Relaxed point defects in LaErAl4 (P-3m1)

Each is one defect in a periodic cell, named by the atoms that it adds and removes. Nearby atoms may have rearranged, and its site needn't be the most stable one. Unless it was free, the lattice is the bulk crystal's, which may come from another functional.

One interstitial H atom (Al8Er2HLa2), relaxed in r2SCAN with the lattice free:
13
Lattice="5.5484 0.0126 0.0068 2.7633 -4.8243 0.0143 -0.0104 0.0205 -9.555" pbc="T T T"
Al 5.517 -0.052 -9.336
La 2.746 -1.577 -8.851
Al 4.14 -3.979 -7.006
Al 6.868 -3.974 -6.992
Al 5.511 -1.621 -6.977
Er 2.733 -1.573 -5.383
Al 5.511 0.012 -4.777
Er 5.503 -3.178 -4.104
Al 2.72 -3.139 -2.63
Al 1.362 -0.763 -2.493
Al 4.111 -0.784 -2.499
H 2.481 -3.379 -0.773
La 5.559 -3.218 -0.646
